Relaxed surfaces of Sc3CO2 (Immm)

Miller indices refer to the conventional cell with roughly a = 3.2 Å, b = 4.5 Å, c = 9.7 Å. A slab's termination, or an adsorbate's site, needn't be the most stable one. Unless it was free, the lattice is the bulk crystal's, which may come from another functional.

A (010) slab with Sc6O4 beyond the crystal's formula (C8O20Sc30), relaxed in r2SCAN:
58
Lattice="6.4085 0 0 0 9.614 0 0 0 23.9033" pbc="T T F"
C 1.602 4.807 7.431
O 1.602 1.592 7.457
O 4.806 1.564 7.467
Sc 0.063 3.203 7.502
Sc 3.142 3.203 7.502
Sc 0.063 6.411 7.502
Sc 3.142 6.411 7.502
O 1.602 8.022 7.457
O 4.806 8.049 7.467
Sc 3.214 0 7.569
Sc 6.398 0 7.569
C 3.205 0 9.683
C 6.408 0 9.683
Sc 1.602 1.563 9.726
Sc 4.806 1.562 9.723
O 3.217 3.202 9.679
O 6.396 3.202 9.679
Sc 1.602 4.807 9.7
O 3.217 6.411 9.679
O 6.396 6.411 9.679
Sc 1.602 8.051 9.726
Sc 4.806 8.052 9.723
Sc 4.806 4.807 9.771
O 4.806 1.593 11.942
C 1.602 4.807 11.949
O 4.806 8.021 11.942
Sc 0 0 11.952
Sc 3.204 0 11.952
O 1.602 1.593 11.962
Sc 0 3.253 11.952
Sc 3.204 3.253 11.952
C 4.806 4.807 11.955
Sc 0 6.361 11.952
Sc 3.204 6.361 11.952
O 1.602 8.021 11.962
Sc 1.602 4.807 14.133
C 0.001 0 14.22
C 3.203 0 14.22
Sc 1.602 1.562 14.18
Sc 4.806 1.563 14.177
O 0.013 3.202 14.225
O 3.192 3.202 14.225
Sc 4.806 4.807 14.203
O 0.013 6.411 14.225
O 3.192 6.411 14.225
Sc 1.602 8.052 14.18
Sc 4.806 8.051 14.177
Sc 0.01 0 16.334
Sc 3.194 0 16.334
O 1.602 1.564 16.436
O 4.806 1.592 16.446
Sc 3.267 3.203 16.401
Sc 6.346 3.203 16.401
Sc 3.267 6.411 16.401
Sc 6.346 6.411 16.401
O 1.602 8.049 16.436
O 4.806 8.022 16.446
C 4.806 4.807 16.472

A (010) slab with Sc2 beyond the crystal's formula (C10O20Sc32), relaxed in r2SCAN:
62
Lattice="3.2043 0 0 0 19.2279 0 0 0 26.1541" pbc="T T F"
Sc 0 0.125 7.502
O 1.602 1.625 7.493
Sc 0 3.276 7.532
C 1.602 4.798 7.499
Sc 0 6.317 7.519
O 1.602 7.974 7.469
Sc 0 9.474 7.473
C 0 9.653 9.613
Sc 1.602 11.252 9.631
Sc 1.602 1.514 9.731
O 0 3.202 9.7
Sc 1.602 4.804 9.727
O 0 6.407 9.685
Sc 1.602 8.095 9.709
Sc 1.602 17.592 9.659
C 0 19.187 9.652
O 0 12.913 9.791
O 0 15.938 9.81
Sc 1.602 14.423 9.855
O 1.602 8.032 11.922
Sc 0 9.645 11.886
O 1.602 11.224 11.905
O 1.602 17.609 11.943
Sc 0 19.199 11.927
O 1.602 1.591 11.956
Sc 0 3.261 11.976
C 1.602 4.813 11.953
Sc 0 6.362 11.951
Sc 0 12.859 11.993
C 1.602 14.414 11.977
Sc 0 15.971 12.018
Sc 1.602 8.064 14.136
Sc 1.602 1.546 14.178
O 0 3.216 14.198
Sc 1.602 4.836 14.227
O 0 6.426 14.211
C 0 9.621 14.177
Sc 1.602 11.176 14.161
O 0 12.811 14.249
O 0 16.003 14.232
Sc 1.602 17.673 14.203
C 0 19.222 14.201
Sc 1.602 14.389 14.268
O 1.602 8.097 16.344
Sc 0 9.612 16.299
Sc 0 0.003 16.427
Sc 0 3.293 16.423
O 1.602 11.122 16.363
Sc 0 15.94 16.445
O 1.602 1.605 16.454
C 1.602 4.848 16.502
Sc 0 6.443 16.495
Sc 0 12.783 16.523
C 1.602 14.382 16.541
O 1.602 17.628 16.469
Sc 1.602 1.531 18.622
Sc 1.602 17.718 18.635
C 0 0.009 18.655
O 0 3.182 18.661
Sc 1.602 4.682 18.652
Sc 1.602 14.56 18.681
O 0 16.061 18.685

A (010) slab with Sc4O4 beyond the crystal's formula (C8O20Sc28), relaxed in r2SCAN:
56
Lattice="3.2043 0 0 0 19.2279 0 0 0 28.4049" pbc="T T F"
Sc 0 18.929 7.43
O 1.602 17.799 7.499
Sc 1.602 17.598 9.612
C 0 19.214 9.585
Sc 1.602 1.579 9.666
O 0 3.212 9.79
Sc 1.602 4.704 9.761
O 0 13.156 9.814
Sc 1.602 14.371 9.772
O 0 15.998 9.787
Sc 0 12.793 11.836
O 1.602 1.584 11.871
C 1.602 4.847 11.905
Sc 0 6.447 11.949
Sc 0 15.965 11.946
O 1.602 17.605 11.897
Sc 0 19.21 11.873
Sc 0 3.279 11.962
C 1.602 14.395 11.955
O 1.602 8.102 12.088
Sc 0 9.618 12.137
O 1.602 11.135 12.059
Sc 1.602 1.551 14.117
Sc 1.602 17.659 14.133
C 0 19.218 14.145
O 0 3.209 14.21
Sc 1.602 4.807 14.202
O 0 6.405 14.195
O 0 12.832 14.217
Sc 1.602 14.421 14.202
O 0 16.01 14.188
Sc 1.602 8.063 14.288
C 0 9.624 14.259
Sc 1.602 11.183 14.272
O 1.602 1.512 16.317
O 1.602 17.706 16.346
Sc 0 19.224 16.268
Sc 0 6.335 16.443
C 1.602 14.447 16.45
Sc 0 3.167 16.455
C 1.602 4.767 16.5
O 1.602 8.03 16.534
Sc 0 9.632 16.532
O 1.602 11.237 16.508
Sc 0 12.876 16.459
Sc 0 16.049 16.569
Sc 1.602 4.91 18.644
O 0 6.402 18.615
O 0 12.844 18.618
Sc 1.602 14.471 18.633
O 0 15.686 18.591
Sc 1.602 8.035 18.739
C 0 9.628 18.82
Sc 1.602 11.244 18.793
O 1.602 11.043 20.906
Sc 0 9.913 20.975

A (010) slab with Sc18O12 beyond the crystal's formula (C6O24Sc36), relaxed in r2SCAN:
66
Lattice="6.4085 0 0 0 9.614 0 0 0 26.1541" pbc="T T F"
O 1.61 1.578 7.413
O 4.804 1.577 7.418
O 1.61 8.036 7.413
O 4.804 8.037 7.418
Sc 3.206 3.108 7.49
Sc 3.206 6.506 7.49
Sc 0.003 0 7.558
Sc 3.205 0 7.554
Sc 0.003 3.078 7.554
Sc 0.003 6.536 7.554
C 3.204 0 9.69
Sc 1.65 1.637 9.692
Sc 4.761 1.636 9.691
O 3.208 3.196 9.714
O 6.407 3.203 9.742
Sc 1.606 4.807 9.718
Sc 4.807 4.807 9.724
O 3.208 6.418 9.714
O 6.407 6.411 9.742
Sc 1.65 7.977 9.692
Sc 4.761 7.978 9.691
Sc 3.205 0 11.936
O 1.58 1.586 11.943
O 4.826 1.59 11.947
Sc 3.212 3.25 11.942
Sc 6.403 3.253 11.94
Sc 3.212 6.364 11.942
Sc 6.403 6.361 11.94
O 1.58 8.028 11.943
O 4.826 8.024 11.947
Sc 6.405 0 12.043
C 1.604 4.807 11.965
C 4.807 4.807 11.955
Sc 1.606 4.807 14.111
C 3.204 0 14.199
C 6.406 0 14.189
Sc 1.607 1.554 14.214
Sc 4.799 1.557 14.212
O 0.022 3.221 14.211
O 3.184 3.217 14.207
Sc 4.806 4.807 14.218
O 0.022 6.393 14.211
O 3.184 6.397 14.207
Sc 1.607 8.06 14.214
Sc 4.799 8.057 14.212
Sc 3.203 0 16.43
Sc 6.405 0 16.436
O 1.604 1.604 16.413
O 4.803 1.611 16.44
O 1.604 8.01 16.413
O 4.803 8.003 16.44
Sc 3.25 3.171 16.463
Sc 6.361 3.17 16.462
C 4.806 4.807 16.464
Sc 3.25 6.443 16.463
Sc 6.361 6.444 16.462
Sc 1.599 1.729 18.6
Sc 1.599 4.807 18.596
Sc 4.806 4.807 18.6
Sc 1.599 7.885 18.6
Sc 4.805 1.699 18.664
O 3.207 3.23 18.737
O 6.4 3.229 18.741
O 3.207 6.384 18.737
O 6.4 6.385 18.741
Sc 4.805 7.915 18.664

A (010) slab with Sc8O4 beyond the crystal's formula (C8O20Sc32), relaxed in r2SCAN:
60
Lattice="3.2043 0 0 0 19.2279 0 0 0 26.1541" pbc="T T F"
Sc 0 0.19 7.472
O 1.602 1.749 7.491
Sc 0 3.249 7.544
Sc 0 6.362 7.549
O 1.602 7.861 7.491
Sc 0 9.42 7.476
C 0 9.636 9.624
Sc 1.602 11.223 9.618
Sc 1.602 17.623 9.617
C 0 19.205 9.633
Sc 1.602 1.55 9.719
O 0 3.206 9.745
O 0 6.408 9.737
Sc 1.602 8.067 9.728
Sc 1.602 4.803 9.781
O 0 12.906 9.783
Sc 1.602 14.42 9.841
O 0 15.938 9.792
Sc 0 9.642 11.897
O 1.602 11.217 11.912
O 1.602 17.613 11.912
Sc 0 19.206 11.911
O 1.602 1.595 11.951
Sc 0 3.26 11.977
C 1.602 4.814 11.98
Sc 0 6.363 11.966
O 1.602 8.032 11.951
Sc 0 12.857 11.981
C 1.602 14.415 11.961
Sc 0 15.974 11.993
Sc 1.602 1.547 14.177
O 0 3.212 14.203
Sc 1.602 4.829 14.243
O 0 6.422 14.242
Sc 1.602 8.061 14.161
C 0 9.62 14.193
Sc 1.602 11.178 14.173
O 0 12.818 14.242
O 0 16.003 14.203
Sc 1.602 17.672 14.188
C 0 19.221 14.174
Sc 1.602 14.393 14.257
Sc 0 9.615 16.313
Sc 0 0.004 16.373
O 1.602 1.601 16.409
Sc 0 3.257 16.435
O 1.602 8.097 16.362
O 1.602 11.129 16.371
Sc 0 15.968 16.426
O 1.602 17.627 16.417
C 1.602 4.83 16.522
Sc 0 6.412 16.537
Sc 0 12.811 16.536
C 1.602 14.399 16.53
Sc 1.602 1.558 18.61
Sc 1.602 17.673 18.605
O 0 3.058 18.663
Sc 1.602 4.617 18.682
Sc 1.602 14.615 18.678
O 0 16.174 18.663
